Relaxed structures from a DFT study of H2 adsorbed on Al/Ni-terminated NiAl(110) precovered with 8.5 Cl per nm²

They can include metastable forms and reference structures, such as a clean host or a free molecule. Learned potentials proposed many of the starting structures, and made any amorphous part.

A slab (Al32Cl8H2Ni32), relaxed in rev-vdW-DF2 with the first 32 atoms held:
74
Lattice="9.9787 0 0 -3.3262 9.408 0 0 0 25" pbc="T T F"
Ni 0 0 6
Al 2.495 0 6
Ni 4.989 0 6
Al 7.484 0 6
Al -0.832 2.352 6
Ni 1.663 2.352 6
Al 4.158 2.352 6
Ni 6.652 2.352 6
Ni -1.663 4.704 6
Al 0.832 4.704 6
Ni 3.326 4.704 6
Al 5.821 4.704 6
Al -2.495 7.056 6
Ni 0 7.056 6
Al 2.495 7.056 6
Ni 4.989 7.056 6
Al 0.832 1.176 8.037
Ni 3.326 1.176 8.037
Al 5.821 1.176 8.037
Ni 8.316 1.176 8.037
Ni 0 3.528 8.037
Al 2.495 3.528 8.037
Ni 4.989 3.528 8.037
Al 7.484 3.528 8.037
Al -0.832 5.88 8.037
Ni 1.663 5.88 8.037
Al 4.158 5.88 8.037
Ni 6.653 5.88 8.037
Ni -1.663 8.232 8.037
Al 0.832 8.232 8.037
Ni 3.326 8.232 8.037
Al 5.821 8.232 8.037
Al 2.495 0 10.006
Al 7.484 0 10.006
Al -0.832 2.352 10.006
Al 4.157 2.352 10.007
Al 0.831 4.704 10.006
Al 5.821 4.704 10.007
Al -2.495 7.056 10.007
Al 2.495 7.056 10.006
Ni 9.968 0.008 10.136
Ni 1.673 2.345 10.136
Ni 6.642 2.36 10.136
Ni -1.653 4.697 10.136
Ni 3.315 4.711 10.137
Ni 5 7.048 10.136
Ni -0.011 7.063 10.136
Ni 1.673 9.401 10.136
Ni 8.358 1.145 11.898
Ni 3.283 1.206 11.899
Ni 5.032 3.498 11.899
Ni -0.045 3.56 11.897
Ni 1.706 5.85 11.898
Ni 6.608 5.91 11.899
Ni -1.62 8.201 11.898
Ni 3.283 8.263 11.898
Al 0.831 1.177 12.209
Al 5.821 1.176 12.208
Al 2.494 3.528 12.209
Al 7.483 3.528 12.209
Al -0.832 5.88 12.209
Al 4.157 5.88 12.209
Al 0.831 8.231 12.207
Al 5.821 8.232 12.209
Cl 4.187 0.567 13.998
Cl 7.456 1.784 13.997
Cl 0.853 2.923 13.993
Cl 4.126 4.131 13.998
Cl 7.51 5.272 13.998
Cl 0.802 6.487 13.997
Cl 4.185 7.622 13.997
Cl -2.525 8.84 13.996
H 2.513 1.347 16.563
H 1.974 1.496 17.064

A slab (Al32Cl8H2Ni32), relaxed in rev-vdW-DF2 with the first 32 atoms held:
74
Lattice="9.9787 0 0 -3.3262 9.408 0 0 0 25" pbc="T T F"
Ni 0 0 6
Al 2.495 0 6
Ni 4.989 0 6
Al 7.484 0 6
Al -0.832 2.352 6
Ni 1.663 2.352 6
Al 4.158 2.352 6
Ni 6.652 2.352 6
Ni -1.663 4.704 6
Al 0.832 4.704 6
Ni 3.326 4.704 6
Al 5.821 4.704 6
Al -2.495 7.056 6
Ni 0 7.056 6
Al 2.495 7.056 6
Ni 4.989 7.056 6
Al 0.832 1.176 8.037
Ni 3.326 1.176 8.037
Al 5.821 1.176 8.037
Ni 8.316 1.176 8.037
Ni 0 3.528 8.037
Al 2.495 3.528 8.037
Ni 4.989 3.528 8.037
Al 7.484 3.528 8.037
Al -0.832 5.88 8.037
Ni 1.663 5.88 8.037
Al 4.158 5.88 8.037
Ni 6.653 5.88 8.037
Ni -1.663 8.232 8.037
Al 0.832 8.232 8.037
Ni 3.326 8.232 8.037
Al 5.821 8.232 8.037
Al 2.495 0 10.007
Al 7.484 0 10.006
Al -0.831 2.352 10.006
Al 4.158 2.352 10.007
Al 0.832 4.704 10.006
Al 5.821 4.704 10.006
Al -2.495 7.056 10.006
Al 2.495 7.056 10.006
Ni 4.978 0.007 10.136
Ni 6.664 2.345 10.136
Ni 1.653 2.359 10.137
Ni 3.337 4.696 10.136
Ni 8.306 4.712 10.136
Ni 0.011 7.048 10.137
Ni 4.979 7.063 10.136
Ni -3.315 9.401 10.136
Ni 3.37 1.145 11.899
Ni 8.272 1.206 11.898
Ni 0.045 3.497 11.898
Ni 4.947 3.558 11.899
Ni 6.696 5.849 11.898
Ni 1.621 5.911 11.898
Ni 3.369 8.201 11.898
Ni -1.706 8.262 11.899
Al 0.832 1.175 12.209
Al 5.821 1.176 12.207
Al 2.496 3.527 12.209
Al 7.485 3.528 12.208
Al -0.831 5.879 12.21
Al 4.158 5.88 12.208
Al 0.832 8.232 12.209
Al 5.821 8.232 12.208
Cl 9.176 0.569 13.997
Cl 2.467 1.783 13.997
Cl 5.849 2.922 13.999
Cl -0.855 4.133 13.994
Cl 2.523 5.271 13.997
Cl 5.79 6.491 13.995
Cl -0.805 7.62 13.998
Cl 2.465 8.84 13.997
H 6.931 4.733 16.548
H 7.367 4.919 17.13

A slab (Al32Cl8H2Ni32), relaxed in rev-vdW-DF2 with the first 32 atoms held:
74
Lattice="9.9787 0 0 -3.3262 9.408 0 0 0 25" pbc="T T F"
Ni 0 0 6
Al 2.495 0 6
Ni 4.989 0 6
Al 7.484 0 6
Al -0.832 2.352 6
Ni 1.663 2.352 6
Al 4.158 2.352 6
Ni 6.652 2.352 6
Ni -1.663 4.704 6
Al 0.832 4.704 6
Ni 3.326 4.704 6
Al 5.821 4.704 6
Al -2.495 7.056 6
Ni 0 7.056 6
Al 2.495 7.056 6
Ni 4.989 7.056 6
Al 0.832 1.176 8.037
Ni 3.326 1.176 8.037
Al 5.821 1.176 8.037
Ni 8.316 1.176 8.037
Ni 0 3.528 8.037
Al 2.495 3.528 8.037
Ni 4.989 3.528 8.037
Al 7.484 3.528 8.037
Al -0.832 5.88 8.037
Ni 1.663 5.88 8.037
Al 4.158 5.88 8.037
Ni 6.653 5.88 8.037
Ni -1.663 8.232 8.037
Al 0.832 8.232 8.037
Ni 3.326 8.232 8.037
Al 5.821 8.232 8.037
Al 2.523 0.015 10.005
Al -0.822 2.336 10
Al 4.176 2.369 10.003
Al 0.809 4.701 10.019
Al 5.811 4.682 10.002
Al 7.48 7.026 10.007
Al 2.491 7.079 10.019
Al 4.176 9.405 10
Ni 1.689 2.367 10.123
Ni 3.283 4.735 10.127
Ni 4.984 7.028 10.125
Ni -0.017 7.069 10.138
Ni -3.31 9.396 10.095
Ni 5.017 0.013 10.154
Ni 6.671 2.34 10.184
Ni 8.313 4.675 10.154
Ni 8.399 1.117 11.93
Ni 3.328 1.258 11.901
Ni -0.09 3.521 11.923
Ni 4.972 3.542 11.898
Ni 1.679 5.87 11.883
Ni 6.575 5.851 11.901
Ni -1.605 8.194 11.854
Ni 3.306 8.32 11.926
Al 0.891 1.165 12.136
Al 5.854 8.181 12.142
Al 2.461 3.545 12.219
Al -0.842 5.875 12.235
Al 4.13 5.906 12.221
Al 0.836 8.245 12.235
Al 5.83 1.21 12.266
Al 7.457 3.511 12.264
H 8.277 0.69 13.496
H 8.776 1.366 13.494
Cl -2.506 8.84 13.925
Cl 3.985 0.433 14.004
Cl 0.844 2.924 14.007
Cl 3.885 4.312 14.028
Cl 7.573 5.525 14.004
Cl 0.862 6.447 13.992
Cl 4.19 7.639 14.011
Cl 6.528 2.453 14.228

A slab (Al32Cl8H2Ni32), relaxed in rev-vdW-DF2 with the first 32 atoms held:
74
Lattice="9.9787 0 0 -3.3262 9.408 0 0 0 25" pbc="T T F"
Ni 0 0 6
Al 2.495 0 6
Ni 4.989 0 6
Al 7.484 0 6
Al -0.832 2.352 6
Ni 1.663 2.352 6
Al 4.158 2.352 6
Ni 6.652 2.352 6
Ni -1.663 4.704 6
Al 0.832 4.704 6
Ni 3.326 4.704 6
Al 5.821 4.704 6
Al -2.495 7.056 6
Ni 0 7.056 6
Al 2.495 7.056 6
Ni 4.989 7.056 6
Al 0.832 1.176 8.037
Ni 3.326 1.176 8.037
Al 5.821 1.176 8.037
Ni 8.316 1.176 8.037
Ni 0 3.528 8.037
Al 2.495 3.528 8.037
Ni 4.989 3.528 8.037
Al 7.484 3.528 8.037
Al -0.832 5.88 8.037
Ni 1.663 5.88 8.037
Al 4.158 5.88 8.037
Ni 6.653 5.88 8.037
Ni -1.663 8.232 8.037
Al 0.832 8.232 8.037
Ni 3.326 8.232 8.037
Al 5.821 8.232 8.037
Al 7.475 0 10.013
Al 4.155 2.348 9.997
Al -0.834 2.362 9.976
Al 0.831 4.702 10.021
Al 5.825 4.724 10.002
Al 2.478 7.065 10.041
Al 7.466 7.065 10.033
Al -0.838 9.393 10.004
Ni -0.003 0.009 10.093
Ni 4.977 0.003 10.12
Ni 1.667 2.364 10.11
Ni 6.667 2.375 10.102
Ni 3.343 4.707 10.144
Ni 4.955 7.042 10.142
Ni -1.66 4.729 10.17
Ni -0.027 7.021 10.165
Ni 3.361 1.13 11.884
Ni 8.321 1.183 11.875
Ni 0.022 3.48 11.891
Ni 4.939 3.56 11.854
Ni 6.7 5.838 11.93
Ni 1.583 5.89 11.924
Ni -1.608 8.205 11.931
Ni 3.384 8.252 11.952
Al 0.868 1.15 12.115
Al 5.803 8.244 12.148
Al 5.84 1.173 12.152
Al 2.486 3.54 12.216
Al 7.46 3.528 12.173
Al 0.83 8.233 12.185
Al 4.127 5.886 12.257
Al -0.834 5.876 12.402
Cl 9.011 2.509 13.807
Cl 5.803 2.811 13.931
Cl -2.693 8.912 13.909
Cl 2.63 1.963 13.955
Cl 2.461 5.287 13.983
Cl 5.646 6.181 13.989
Cl 2.24 8.674 14.022
Cl -0.881 5.885 14.587
H -0.341 8.509 16.265
H -0.209 9.199 16.533

A slab (Al32Cl8H2Ni32), relaxed in rev-vdW-DF2 with the first 32 atoms held:
74
Lattice="9.9787 0 0 -3.3262 9.408 0 0 0 25" pbc="T T F"
Ni 0 0 6
Al 2.495 0 6
Ni 4.989 0 6
Al 7.484 0 6
Al -0.832 2.352 6
Ni 1.663 2.352 6
Al 4.158 2.352 6
Ni 6.652 2.352 6
Ni -1.663 4.704 6
Al 0.832 4.704 6
Ni 3.326 4.704 6
Al 5.821 4.704 6
Al -2.495 7.056 6
Ni 0 7.056 6
Al 2.495 7.056 6
Ni 4.989 7.056 6
Al 0.832 1.176 8.037
Ni 3.326 1.176 8.037
Al 5.821 1.176 8.037
Ni 8.316 1.176 8.037
Ni 0 3.528 8.037
Al 2.495 3.528 8.037
Ni 4.989 3.528 8.037
Al 7.484 3.528 8.037
Al -0.832 5.88 8.037
Ni 1.663 5.88 8.037
Al 4.158 5.88 8.037
Ni 6.653 5.88 8.037
Ni -1.663 8.232 8.037
Al 0.832 8.232 8.037
Ni 3.326 8.232 8.037
Al 5.821 8.232 8.037
Al 9.14 2.325 10.014
Al 4.154 2.361 10.007
Al 0.84 4.702 9.976
Al 5.817 4.709 9.995
Al -2.492 7.061 10.01
Al 2.511 7.082 10.015
Al -0.822 9.407 10.008
Ni 6.626 2.324 10.134
Ni -1.649 4.686 10.087
Ni 3.311 4.695 10.104
Ni 0.001 7.053 10.088
Al 4.154 9.393 10.065
Ni 5.014 0.037 10.157
Ni 1.646 2.336 10.153
Ni 5.006 7.091 10.162
Ni -3.318 9.399 10.183
Ni 0.02 3.551 11.841
Ni 3.405 1.151 11.891
Ni 8.245 1.193 11.946
Ni 5.009 3.53 11.893
Ni 1.655 5.909 11.864
Ni 6.636 5.894 11.866
Ni -1.695 8.271 11.909
Al 7.478 3.52 12.099
Al -0.861 5.897 12.12
Al 4.14 5.894 12.112
Al 0.828 8.222 12.114
Ni 3.282 8.211 12.07
Al 2.519 3.512 12.194
Al 0.842 1.174 12.261
Al 5.824 8.215 12.328
Al 5.817 1.209 12.403
H 3.041 7.785 13.605
H 3.457 8.544 13.645
Cl 1.099 4.705 13.802
Cl 2.538 1.72 13.943
Cl 9.279 1.706 13.938
Cl 7.669 4.937 13.931
Cl 4.375 4.54 13.956
Cl -0.522 7.778 13.958
Cl 5.941 7.849 14.491
Cl 5.862 1.381 14.592

A slab (Al32Cl8H2Ni32), relaxed in rev-vdW-DF2 with the first 32 atoms held:
74
Lattice="9.9787 0 0 -3.3262 9.408 0 0 0 25" pbc="T T F"
Ni 0 0 6
Al 2.495 0 6
Ni 4.989 0 6
Al 7.484 0 6
Al -0.832 2.352 6
Ni 1.663 2.352 6
Al 4.158 2.352 6
Ni 6.652 2.352 6
Ni -1.663 4.704 6
Al 0.832 4.704 6
Ni 3.326 4.704 6
Al 5.821 4.704 6
Al -2.495 7.056 6
Ni 0 7.056 6
Al 2.495 7.056 6
Ni 4.989 7.056 6
Al 0.832 1.176 8.037
Ni 3.326 1.176 8.037
Al 5.821 1.176 8.037
Ni 8.316 1.176 8.037
Ni 0 3.528 8.037
Al 2.495 3.528 8.037
Ni 4.989 3.528 8.037
Al 7.484 3.528 8.037
Al -0.832 5.88 8.037
Ni 1.663 5.88 8.037
Al 4.158 5.88 8.037
Ni 6.653 5.88 8.037
Ni -1.663 8.232 8.037
Al 0.832 8.232 8.037
Ni 3.326 8.232 8.037
Al 5.821 8.232 8.037
Al 2.495 0 10.007
Al 7.485 0 10.006
Al -0.831 2.352 10.006
Al 4.158 2.352 10.006
Al 0.832 4.704 10.006
Al 5.821 4.704 10.007
Al -2.494 7.056 10.007
Al 2.495 7.056 10.006
Ni 9.969 0.008 10.136
Ni 1.674 2.344 10.136
Ni 6.643 2.36 10.136
Ni -1.652 4.696 10.136
Ni 3.316 4.711 10.136
Ni 5.001 7.048 10.136
Ni -0.01 7.063 10.136
Ni 1.674 9.4 10.136
Ni 8.36 1.144 11.898
Ni 3.284 1.206 11.898
Ni 5.034 3.497 11.899
Ni -0.044 3.559 11.897
Ni 1.708 5.849 11.898
Ni 6.61 5.91 11.899
Ni -1.619 8.201 11.899
Ni 3.285 8.262 11.898
Al 0.832 1.176 12.209
Al 5.823 1.175 12.206
Al 2.495 3.527 12.209
Al 7.485 3.527 12.209
Al -0.831 5.88 12.209
Al 4.159 5.879 12.208
Al 0.833 8.231 12.206
Al 5.822 8.232 12.208
Cl 4.191 0.565 13.996
Cl 7.458 1.785 13.997
Cl 0.855 2.923 13.993
Cl 4.127 4.132 13.997
Cl 7.512 5.273 13.997
Cl 0.804 6.486 13.997
Cl 4.188 7.623 13.997
Cl -2.519 8.843 13.998
H 2.713 1.528 16.573
H 2.244 1.857 17.059

A slab (Al32Cl8H2Ni32), relaxed in rev-vdW-DF2 with the first 32 atoms held:
74
Lattice="9.9787 0 0 -3.3262 9.408 0 0 0 22.5" pbc="T T F"
Ni 0 0 6
Al 2.495 0 6
Ni 4.989 0 6
Al 7.484 0 6
Al -0.832 2.352 6
Ni 1.663 2.352 6
Al 4.158 2.352 6
Ni 6.652 2.352 6
Ni -1.663 4.704 6
Al 0.832 4.704 6
Ni 3.326 4.704 6
Al 5.821 4.704 6
Al -2.495 7.056 6
Ni 0 7.056 6
Al 2.495 7.056 6
Ni 4.989 7.056 6
Al 0.832 1.176 8.037
Ni 3.326 1.176 8.037
Al 5.821 1.176 8.037
Ni 8.316 1.176 8.037
Ni 0 3.528 8.037
Al 2.495 3.528 8.037
Ni 4.989 3.528 8.037
Al 7.484 3.528 8.037
Al -0.832 5.88 8.037
Ni 1.663 5.88 8.037
Al 4.158 5.88 8.037
Ni 6.653 5.88 8.037
Ni -1.663 8.232 8.037
Al 0.832 8.232 8.037
Ni 3.326 8.232 8.037
Al 5.821 8.232 8.037
Al 9.143 2.323 10.006
Al 4.157 2.373 10.022
Al 0.857 4.717 10.006
Al 5.838 4.707 10.008
Al 7.487 7.039 10.008
Al 2.501 7.073 10.001
Al -0.852 9.402 10.022
Al 4.144 9.397 10.001
Ni 4.945 0.032 10.128
Ni 6.654 2.34 10.127
Ni 1.647 2.363 10.136
Ni -1.643 4.689 10.1
Ni 3.349 4.711 10.142
Ni 0.012 7.058 10.127
Ni 4.991 7.055 10.134
Ni 6.653 9.384 10.143
Ni 3.336 1.17 11.887
Ni 8.235 1.155 11.899
Ni 0.062 3.485 11.854
Ni 4.97 3.618 11.927
Ni 6.716 5.836 11.919
Ni 1.656 5.962 11.899
Ni -1.754 8.219 11.927
Ni 3.306 8.246 11.887
Al 0.823 1.167 12.235
Al 5.793 1.202 12.218
Al 2.501 3.539 12.235
Al 7.513 3.495 12.165
Al -0.79 5.863 12.164
Al 4.165 5.905 12.216
Al 0.798 8.25 12.217
Al 5.799 8.216 12.217
Cl -0.776 4.076 13.936
H 7.225 5.487 13.885
Cl 9.238 0.804 13.994
Cl 2.524 1.743 14.002
Cl 5.882 2.97 13.99
Cl 2.319 5.133 13.994
Cl -0.837 7.576 13.99
Cl 2.177 9.047 14.044
H 6.661 5.861 14.244
Cl 4.828 7.169 14.155
